Relaxed structures: Fd-3m Ti2C(111) on P-6m2 InSe(0001)

3 cells of Ti2C(111) on 7 of InSe(0001), with [11-2] along [5-4-10]; the film is strained by +1.0% and +1.0% in the plane and −0.4% along its normal. The learned potential PET-MAD placed the film on the substrate, for up to three pairs of terminations. DFT then relaxed up to 6 Å on each side of the interface, with the rest of the substrate held and the rest of the film rigid, and the same atoms of each slab alone.

The interface (36 C, 56 In, 56 Se and 72 Ti atoms), relaxed in r2SCAN+rVV10:
220
Lattice="-2.013 10.4598 0 -8.0519 -6.9732 0 0 0 60.48" pbc="T T F"
Se -8.047 -6.966 7.245
Se -6.034 -3.48 7.245
Se -8.047 0.007 7.245
Se -4.021 0.007 7.245
Se -6.034 3.493 7.245
Se -2.008 3.493 7.245
Se -4.021 6.98 7.245
In -8.047 -4.643 8.516
In -6.034 -1.156 8.516
In -2.008 -1.156 8.516
In -8.047 2.331 8.516
In -4.021 2.331 8.516
In -6.034 5.817 8.516
In -2.008 5.817 8.516
In -8.052 -4.649 11.306
In -6.039 -1.162 11.306
In -2.013 -1.162 11.306
In -8.052 2.324 11.306
In -4.026 2.324 11.306
In -6.039 5.811 11.306
In -2.013 5.811 11.306
Se -6.039 -3.487 12.573
Se -8.052 0 12.573
Se -4.026 0 12.573
Se 0 0 12.573
Se -6.039 3.487 12.573
Se -2.013 3.487 12.573
Se -4.026 6.973 12.573
Se -8.052 -2.324 15.695
Se -4.026 -2.324 15.695
Se -6.039 1.162 15.695
Se -2.013 1.162 15.695
Se -8.052 4.649 15.695
Se -4.026 4.649 15.695
Se -2.013 8.135 15.695
In -6.039 -3.487 16.963
In -8.052 0 16.963
In -4.026 0 16.963
In 0 0 16.963
In -6.039 3.487 16.963
In -2.013 3.487 16.963
In -4.026 6.973 16.963
In -6.039 -3.487 19.751
In -8.052 0 19.751
In -4.026 0 19.751
In 0 0 19.751
In -6.039 3.487 19.751
In -2.013 3.487 19.751
In -4.026 6.973 19.751
Se -8.052 -2.324 21.019
Se -4.026 -2.324 21.019
Se -6.039 1.162 21.019
Se -2.013 1.162 21.019
Se -8.052 4.649 21.019
Se -4.026 4.649 21.019
Se -2.013 8.135 21.019
Se -6.039 -3.487 24.141
Se -8.052 0 24.141
Se -4.026 0 24.141
Se 0 0 24.141
Se -6.039 3.487 24.141
Se -2.013 3.487 24.141
Se -4.026 6.973 24.141
In -8.052 -4.649 25.408
In -6.039 -1.162 25.408
In -2.013 -1.162 25.408
In -8.052 2.324 25.408
In -4.026 2.324 25.408
In -6.039 5.811 25.408
In -2.013 5.811 25.408
In -8.052 -4.649 28.196
In -6.039 -1.162 28.196
In -2.013 -1.162 28.196
In -8.052 2.324 28.196
In -4.026 2.324 28.196
In -6.039 5.811 28.196
In -2.013 5.811 28.196
Se -6.039 -3.487 29.464
Se -8.052 0 29.464
Se -4.026 0 29.464
Se 0 0 29.464
Se -6.039 3.487 29.464
Se -2.013 3.487 29.464
Se -4.026 6.973 29.464
Se -8.052 -2.324 32.586
Se -4.026 -2.324 32.586
Se -6.039 1.162 32.586
Se -2.013 1.162 32.586
Se -8.052 4.649 32.586
Se -4.026 4.649 32.586
Se -2.013 8.135 32.586
In -6.08 -3.523 33.89
In -8.055 0.012 33.871
In -4.009 -0.019 33.877
In -6.04 3.491 33.92
In -2.014 3.507 33.883
In -2.018 10.45 33.882
In -4.056 6.996 33.961
In -6.043 -1.161 35.694
In -8.283 -4.842 35.993
In -4.045 2.214 36.047
In -8.149 2.457 35.982
In -2.095 5.813 36.048
In -6.229 5.778 36.168
In -2.729 -2.175 37.256
Se -1.973 0.625 37.958
Se -8.422 4.751 38.014
Se -1.751 8.204 37.994
Se -8.748 -2.965 38.144
Se -6.182 2.063 38.137
Se -4.086 4.839 38.185
Se -5.765 -1.316 38.346
Ti -8.295 -5.084 39.822
Ti -8.121 2.838 39.837
Ti -3.24 9.296 39.937
Ti -4.023 -1.779 40.018
Ti -5.215 3.425 40.013
Ti -7.233 5.816 39.993
Ti -4.208 6.594 39.967
Ti -7.305 -2.312 40.059
Ti -9.235 0.006 40.08
Ti -6.206 0.541 40.089
Ti -3.195 1.192 40.067
Ti -2.263 4.108 40.077
C -6.9 -4.071 41.078
C -7.897 1.162 41.123
C -1.866 2.344 41.118
C -6.899 4.069 41.06
C -8.94 -1.754 41.217
C -2.826 -0.536 41.158
C -4.899 1.732 41.198
C -5.863 6.978 41.155
C -2.836 7.607 41.159
Ti -8.573 -3.52 42.289
Ti -5.528 -3.004 42.334
Ti -6.591 2.345 42.281
Ti -8.501 4.709 42.293
Ti -5.645 5.259 42.323
Ti -4.51 8.17 42.311
Ti -7.66 -0.548 42.385
Ti -4.453 0.06 42.376
Ti -1.595 0.649 42.36
Ti -9.529 1.679 42.359
Ti -3.526 2.82 42.375
Ti -2.476 5.9 42.374
C -9.248 0.02 43.629
C -3.193 1.17 43.629
C -7.237 5.805 43.601
Ti -6.807 -4.086 44.881
Ti -8.928 -1.648 44.882
Ti -5.885 -1.156 44.937
Ti -2.889 -0.485 44.882
Ti -7.959 1.106 44.883
Ti -4.794 1.725 44.881
Ti -1.92 2.268 44.883
Ti -9.911 3.493 44.937
Ti -6.916 4.163 44.882
Ti -3.872 4.655 44.937
Ti -5.946 6.916 44.883
Ti -2.781 7.536 44.881
C -5.55 -2.898 46.089
C -7.563 -0.575 46.088
C -4.542 0.008 46.09
C -1.524 0.587 46.088
C -9.576 1.75 46.089
C -3.537 2.913 46.089
C -8.568 4.656 46.09
C -5.55 5.236 46.088
C -2.529 5.819 46.09
Ti -9.24 0.008 47.24
Ti -3.201 1.17 47.24
Ti -7.227 5.819 47.24
Ti -8.211 -5.309 47.295
Ti -7.162 -2.255 47.296
Ti -4.295 -1.713 47.294
Ti -6.198 0.502 47.295
Ti -8.321 2.936 47.294
Ti -5.149 3.556 47.296
Ti -2.282 4.098 47.294
Ti -4.185 6.313 47.295
Ti -3.136 9.367 47.296
C -5.884 -1.156 48.547
C -9.91 3.493 48.547
C -3.871 4.655 48.547
Ti -8.572 -3.48 49.802
Ti -5.568 -2.813 49.799
Ti -7.486 -0.602 49.796
Ti -4.607 -0.05 49.799
Ti -1.447 0.56 49.796
Ti -9.594 1.835 49.799
Ti -6.559 2.331 49.802
Ti -3.555 2.998 49.799
Ti -8.633 4.599 49.799
Ti -5.473 5.209 49.796
Ti -2.594 5.761 49.799
Ti -4.546 8.142 49.802
C -8.236 -5.219 50.989
C -7.232 -2.322 50.99
C -4.205 -1.74 50.993
C -6.223 0.592 50.989
C -8.231 2.909 50.993
C -5.219 3.489 50.99
C -2.192 4.071 50.993
C -4.21 6.403 50.989
C -3.206 9.3 50.99
Ti -5.892 -1.154 52.101
Ti -9.918 3.495 52.101
Ti -3.879 4.657 52.101
Ti -7.016 -4.02 52.21
Ti -8.88 -1.866 52.212
Ti -2.842 -0.703 52.212
Ti -7.8 1.252 52.211
Ti -5.003 1.791 52.21
Ti -1.761 2.414 52.211
Ti -6.867 3.945 52.212
Ti -5.787 7.063 52.211
Ti -2.99 7.602 52.21
C -8.568 -3.482 53.286
C -6.555 2.329 53.286
C -4.542 8.14 53.286

The strained slab of Fd-3m Ti2C(111) alone (36 C and 72 Ti atoms), relaxed in r2SCAN+rVV10:
108
Lattice="-2.013 10.4598 0 -8.0519 -6.9732 0 0 0 26.88" pbc="T T F"
Ti -8.318 -5.144 6.745
Ti -7.377 -2.427 6.745
Ti -4.157 -1.811 6.748
Ti -6.306 0.667 6.745
Ti -8.183 2.838 6.748
Ti -5.364 3.383 6.745
Ti -2.144 4 6.748
Ti -4.293 6.478 6.745
Ti -3.351 9.194 6.745
Ti -9.304 -0.028 6.805
Ti -3.265 1.134 6.804
Ti -7.291 5.783 6.805
C -6.957 -4.095 7.919
C -8.965 -1.773 7.919
C -2.926 -0.611 7.919
C -7.958 1.134 7.919
C -4.944 1.716 7.919
C -1.919 2.296 7.919
C -6.952 4.038 7.919
C -5.945 6.945 7.919
C -2.93 7.527 7.919
Ti -8.631 -3.515 9.084
Ti -5.593 -3.028 9.13
Ti -7.717 -0.578 9.129
Ti -4.534 0.034 9.129
Ti -1.678 0.584 9.129
Ti -9.619 1.621 9.13
Ti -6.618 2.296 9.084
Ti -3.58 2.783 9.129
Ti -8.559 4.683 9.129
Ti -5.704 5.233 9.129
Ti -2.521 5.845 9.129
Ti -4.605 8.107 9.084
C -9.302 -0.029 10.4
C -3.263 1.133 10.4
C -7.289 5.782 10.4
Ti -6.87 -4.123 11.66
Ti -8.991 -1.685 11.661
Ti -5.947 -1.193 11.717
Ti -2.952 -0.523 11.661
Ti -8.022 1.068 11.662
Ti -4.856 1.688 11.66
Ti -1.983 2.23 11.662
Ti -9.973 3.456 11.717
Ti -6.978 4.126 11.661
Ti -3.934 4.618 11.717
Ti -6.009 6.879 11.662
Ti -2.843 7.499 11.66
C -5.613 -2.936 12.868
C -7.626 -0.613 12.867
C -4.604 -0.03 12.869
C -1.587 0.55 12.867
C -9.639 1.713 12.868
C -3.6 2.875 12.868
C -8.63 4.619 12.869
C -5.613 5.198 12.867
C -2.591 5.781 12.869
Ti -9.303 -0.029 14.019
Ti -3.264 1.133 14.019
Ti -7.29 5.782 14.019
Ti -8.274 -5.347 14.075
Ti -7.225 -2.292 14.075
Ti -4.357 -1.75 14.073
Ti -6.261 0.464 14.075
Ti -8.383 2.899 14.073
Ti -5.212 3.519 14.075
Ti -2.345 4.061 14.073
Ti -4.248 6.275 14.075
Ti -3.199 9.33 14.075
C -5.947 -1.193 15.326
C -9.973 3.456 15.326
C -3.933 4.618 15.326
Ti -8.634 -3.517 16.581
Ti -5.63 -2.851 16.578
Ti -7.548 -0.64 16.576
Ti -4.669 -0.087 16.578
Ti -1.509 0.523 16.576
Ti -9.656 1.798 16.578
Ti -6.621 2.294 16.581
Ti -3.617 2.96 16.578
Ti -8.695 4.561 16.578
Ti -5.535 5.172 16.576
Ti -2.656 5.724 16.578
Ti -4.608 8.105 16.581
C -8.298 -5.256 17.769
C -7.294 -2.359 17.769
C -4.268 -1.777 17.772
C -6.285 0.555 17.769
C -8.294 2.871 17.772
C -5.281 3.452 17.769
C -2.255 4.034 17.772
C -4.272 6.366 17.769
C -3.268 9.263 17.769
Ti -5.954 -1.191 18.88
Ti -9.98 3.458 18.88
Ti -3.941 4.62 18.88
Ti -7.079 -4.057 18.989
Ti -8.943 -1.903 18.992
Ti -2.904 -0.741 18.992
Ti -7.862 1.215 18.991
Ti -5.066 1.754 18.989
Ti -1.823 2.377 18.991
Ti -6.93 3.908 18.992
Ti -5.849 7.026 18.991
Ti -3.053 7.565 18.989
C -8.63 -3.519 20.065
C -6.617 2.292 20.065
C -4.604 8.102 20.065

The interface (36 C, 56 In, 56 Se and 72 Ti atoms), relaxed in r2SCAN+rVV10:
220
Lattice="-2.013 10.4598 0 -8.0519 -6.9732 0 0 0 60.48" pbc="T T F"
Se -8.047 -6.966 7.742
Se -6.034 -3.48 7.742
Se -8.047 0.007 7.742
Se -4.021 0.007 7.742
Se -6.034 3.493 7.742
Se -2.008 3.493 7.742
Se -4.021 6.98 7.742
In -8.047 -4.643 9.014
In -6.034 -1.156 9.014
In -2.008 -1.156 9.014
In -8.047 2.331 9.014
In -4.021 2.331 9.014
In -6.034 5.817 9.014
In -2.008 5.817 9.014
In -8.052 -4.649 11.803
In -6.039 -1.162 11.803
In -2.013 -1.162 11.803
In -8.052 2.324 11.803
In -4.026 2.324 11.803
In -6.039 5.811 11.803
In -2.013 5.811 11.803
Se -6.039 -3.487 13.071
Se -8.052 0 13.071
Se -4.026 0 13.071
Se 0 0 13.071
Se -6.039 3.487 13.071
Se -2.013 3.487 13.071
Se -4.026 6.973 13.071
Se -8.052 -2.324 16.193
Se -4.026 -2.324 16.193
Se -6.039 1.162 16.193
Se -2.013 1.162 16.193
Se -8.052 4.649 16.193
Se -4.026 4.649 16.193
Se -2.013 8.135 16.193
In -6.039 -3.487 17.461
In -8.052 0 17.461
In -4.026 0 17.461
In 0 0 17.461
In -6.039 3.487 17.461
In -2.013 3.487 17.461
In -4.026 6.973 17.461
In -6.039 -3.487 20.248
In -8.052 0 20.248
In -4.026 0 20.248
In 0 0 20.248
In -6.039 3.487 20.248
In -2.013 3.487 20.248
In -4.026 6.973 20.248
Se -8.052 -2.324 21.517
Se -4.026 -2.324 21.517
Se -6.039 1.162 21.517
Se -2.013 1.162 21.517
Se -8.052 4.649 21.517
Se -4.026 4.649 21.517
Se -2.013 8.135 21.517
Se -6.039 -3.487 24.638
Se -8.052 0 24.638
Se -4.026 0 24.638
Se 0 0 24.638
Se -6.039 3.487 24.638
Se -2.013 3.487 24.638
Se -4.026 6.973 24.638
In -8.052 -4.649 25.906
In -6.039 -1.162 25.906
In -2.013 -1.162 25.906
In -8.052 2.324 25.906
In -4.026 2.324 25.906
In -6.039 5.811 25.906
In -2.013 5.811 25.906
In -8.052 -4.649 28.694
In -6.039 -1.162 28.694
In -2.013 -1.162 28.694
In -8.052 2.324 28.694
In -4.026 2.324 28.694
In -6.039 5.811 28.694
In -2.013 5.811 28.694
Se -6.039 -3.487 29.962
Se -8.052 0 29.962
Se -4.026 0 29.962
Se 0 0 29.962
Se -6.039 3.487 29.962
Se -2.013 3.487 29.962
Se -4.026 6.973 29.962
Se -8.052 -2.324 33.083
Se -4.026 -2.324 33.083
Se -6.039 1.162 33.083
Se -2.013 1.162 33.083
Se -8.052 4.649 33.083
Se -4.026 4.649 33.083
Se -2.013 8.135 33.083
In -6.038 -3.435 34.33
In -4.043 6.961 34.345
In -4.087 -0.024 34.393
In -10.057 3.453 34.401
In -2.005 3.499 34.354
In -6.046 3.582 34.36
In -8.009 0.025 34.482
In -2.646 1.467 36.383
In -1.395 5.476 36.568
In -5.959 2.143 36.748
In -6.335 -4.332 36.977
In -5.739 -0.772 37.056
In -4.348 6.234 37.214
In -0.095 0.452 37.318
Se -4.58 -3.046 38.645
Se -8.273 0.213 38.724
Se -3.868 3.312 38.678
Se -3.112 8.194 38.68
Se -8.465 -3.138 38.798
Se -3.416 0.193 38.799
Se -7.214 3.435 38.87
C -6.563 -0.423 39.328
C -4.233 5.117 39.262
C -0.301 0.676 39.485
Ti -4.984 -1.018 40.415
Ti -4.636 6.763 40.387
Ti -1.622 -0.454 40.529
Ti -7.734 -1.575 40.634
Ti -6.772 1.216 40.642
Ti -5.575 4.12 40.603
Ti -2.689 4.665 40.639
Ti -5.744 -4.028 40.659
Ti -3.71 1.772 40.718
Ti -0.682 2.23 40.663
Ti -8.892 3.564 40.664
Ti -1.718 7.614 40.719
C -6.092 -2.275 41.738
C -6.052 5.84 41.715
C -7.089 -5.196 41.828
C -5.091 0.623 41.777
C -2.061 1.163 41.826
C -3.048 6.408 41.763
C -2.09 9.331 41.828
C -8.06 0.095 41.874
C -4 3.551 41.854
Ti -4.465 -2.925 42.936
Ti -6.391 -0.548 42.948
Ti -4.391 5.295 42.928
Ti -7.33 -3.472 43.004
Ti -3.438 0.115 43.003
Ti -0.394 0.603 42.998
Ti -8.507 1.753 43.038
Ti -5.306 2.36 43.004
Ti -2.43 2.875 43.034
Ti -7.42 4.783 42.994
Ti -1.379 5.946 43.01
Ti -3.326 8.116 42.996
C -5.722 -4.016 44.249
C -3.731 1.773 44.267
C -1.727 7.594 44.267
Ti -7.009 -5.139 45.528
Ti -6.062 -2.372 45.525
Ti -8.171 0.076 45.527
Ti -4.996 0.672 45.528
Ti -2.133 1.238 45.527
Ti -4.049 3.439 45.525
Ti -6.159 5.887 45.527
Ti -2.983 6.483 45.528
Ti -2.036 9.25 45.525
Ti -3.054 -1.704 45.582
Ti -7.08 2.945 45.582
Ti -1.041 4.107 45.582
C -7.416 -3.446 46.733
C -4.397 -2.867 46.734
C -3.389 0.04 46.732
C -8.424 1.782 46.734
C -5.403 2.365 46.733
C -2.385 2.944 46.734
C -7.415 4.689 46.732
C -1.376 5.851 46.732
C -3.39 8.176 46.733
Ti -5.74 -4.028 47.884
Ti -7.823 -1.759 47.94
Ti -4.65 -1.157 47.94
Ti -1.784 -0.596 47.94
Ti -6.756 1.292 47.938
Ti -3.727 1.783 47.884
Ti -0.717 2.454 47.938
Ti -8.676 3.492 47.94
Ti -5.81 4.052 47.94
Ti -2.637 4.654 47.94
Ti -4.743 7.103 47.938
Ti -1.714 7.594 47.884
C -3.054 -1.705 49.187
C -7.08 2.944 49.187
C -1.041 4.106 49.187
Ti -7.498 -3.419 50.442
Ti -4.327 -2.81 50.444
Ti -3.372 -0.045 50.443
Ti -8.353 1.839 50.444
Ti -5.485 2.392 50.442
Ti -2.314 3.001 50.444
Ti -7.398 4.604 50.443
Ti -1.359 5.766 50.443
Ti -3.472 8.203 50.442
Ti -6.406 -0.539 50.465
Ti -0.367 0.623 50.465
Ti -4.393 5.272 50.465
C -7.746 -1.704 51.645
C -4.728 -1.124 51.648
C -1.708 -0.542 51.645
C -6.74 1.203 51.648
C -0.701 2.365 51.648
C -8.754 3.525 51.648
C -5.734 4.107 51.645
C -2.715 4.687 51.648
C -4.727 7.014 51.648
Ti -7.135 -5.242 52.788
Ti -6.085 -2.208 52.784
Ti -3.047 -1.701 52.761
Ti -8.006 0.012 52.788
Ti -5.122 0.569 52.788
Ti -1.967 1.174 52.788
Ti -7.073 2.948 52.761
Ti -4.072 3.603 52.784
Ti -1.034 4.11 52.761
Ti -5.993 5.823 52.788
Ti -3.109 6.38 52.788
Ti -2.059 9.414 52.784

The strained slab of Fd-3m Ti2C(111) alone (36 C and 72 Ti atoms), relaxed in r2SCAN+rVV10:
108
Lattice="-2.013 10.4598 0 -8.0519 -6.9732 0 0 0 26.88" pbc="T T F"
C -6.42 -0.536 6.79
C -0.381 0.627 6.791
C -4.408 5.276 6.791
Ti -7.665 -1.616 7.867
Ti -4.86 -1.076 7.87
Ti -1.626 -0.453 7.867
Ti -6.729 1.084 7.866
Ti -0.69 2.247 7.867
Ti -8.885 3.573 7.87
Ti -5.653 4.195 7.868
Ti -2.847 4.735 7.869
Ti -4.717 6.896 7.867
Ti -5.742 -4.024 7.952
Ti -3.729 1.788 7.952
Ti -1.716 7.598 7.952
C -7.087 -5.183 9.075
C -6.083 -2.282 9.076
C -8.093 0.045 9.08
C -5.074 0.628 9.075
C -2.054 1.208 9.08
C -4.07 3.529 9.075
C -6.08 5.856 9.081
C -3.061 6.439 9.075
C -2.057 9.34 9.075
Ti -7.336 -3.473 10.287
Ti -4.476 -2.919 10.286
Ti -6.415 -0.536 10.28
Ti -3.416 0.136 10.286
Ti -0.377 0.626 10.28
Ti -8.501 1.73 10.285
Ti -5.323 2.338 10.287
Ti -2.462 2.892 10.286
Ti -7.442 4.785 10.286
Ti -4.402 5.275 10.28
Ti -1.403 5.947 10.286
Ti -3.31 8.149 10.287
C -5.745 -4.022 11.539
C -3.732 1.788 11.539
C -1.719 7.6 11.539
Ti -7.014 -5.133 12.806
Ti -6.067 -2.366 12.803
Ti -8.177 0.082 12.805
Ti -5.001 0.678 12.806
Ti -2.138 1.244 12.805
Ti -4.054 3.445 12.803
Ti -6.164 5.893 12.805
Ti -2.988 6.489 12.806
Ti -2.041 9.256 12.803
Ti -3.059 -1.698 12.86
Ti -7.085 2.951 12.86
Ti -1.046 4.113 12.86
C -7.422 -3.44 14.011
C -4.403 -2.861 14.012
C -3.394 0.046 14.011
C -8.429 1.788 14.012
C -5.409 2.371 14.011
C -2.39 2.95 14.012
C -7.42 4.695 14.011
C -1.381 5.857 14.011
C -3.396 8.182 14.011
Ti -5.745 -4.022 15.162
Ti -7.828 -1.753 15.218
Ti -4.655 -1.151 15.218
Ti -1.789 -0.59 15.218
Ti -6.761 1.298 15.216
Ti -3.732 1.789 15.162
Ti -0.722 2.46 15.216
Ti -8.681 3.498 15.218
Ti -5.815 4.058 15.218
Ti -2.642 4.66 15.218
Ti -4.748 7.109 15.216
Ti -1.719 7.6 15.162
C -3.059 -1.699 16.465
C -7.085 2.95 16.465
C -1.046 4.112 16.465
Ti -7.503 -3.413 17.72
Ti -4.332 -2.804 17.722
Ti -6.411 -0.533 17.742
Ti -3.377 -0.039 17.721
Ti -0.372 0.629 17.742
Ti -8.358 1.845 17.722
Ti -5.49 2.398 17.72
Ti -2.319 3.007 17.722
Ti -7.403 4.61 17.721
Ti -4.398 5.278 17.742
Ti -1.364 5.772 17.721
Ti -3.477 8.209 17.72
C -7.752 -1.698 18.922
C -4.733 -1.118 18.926
C -1.713 -0.536 18.922
C -6.745 1.209 18.926
C -0.706 2.371 18.926
C -8.759 3.531 18.926
C -5.739 4.113 18.922
C -2.72 4.693 18.926
C -4.732 7.02 18.926
Ti -3.052 -1.695 20.039
Ti -7.078 2.954 20.039
Ti -1.039 4.116 20.039
Ti -7.14 -5.236 20.066
Ti -6.09 -2.202 20.062
Ti -8.011 0.018 20.066
Ti -5.127 0.575 20.066
Ti -1.972 1.181 20.066
Ti -4.077 3.609 20.062
Ti -5.998 5.829 20.066
Ti -3.114 6.386 20.066
Ti -2.064 9.42 20.062
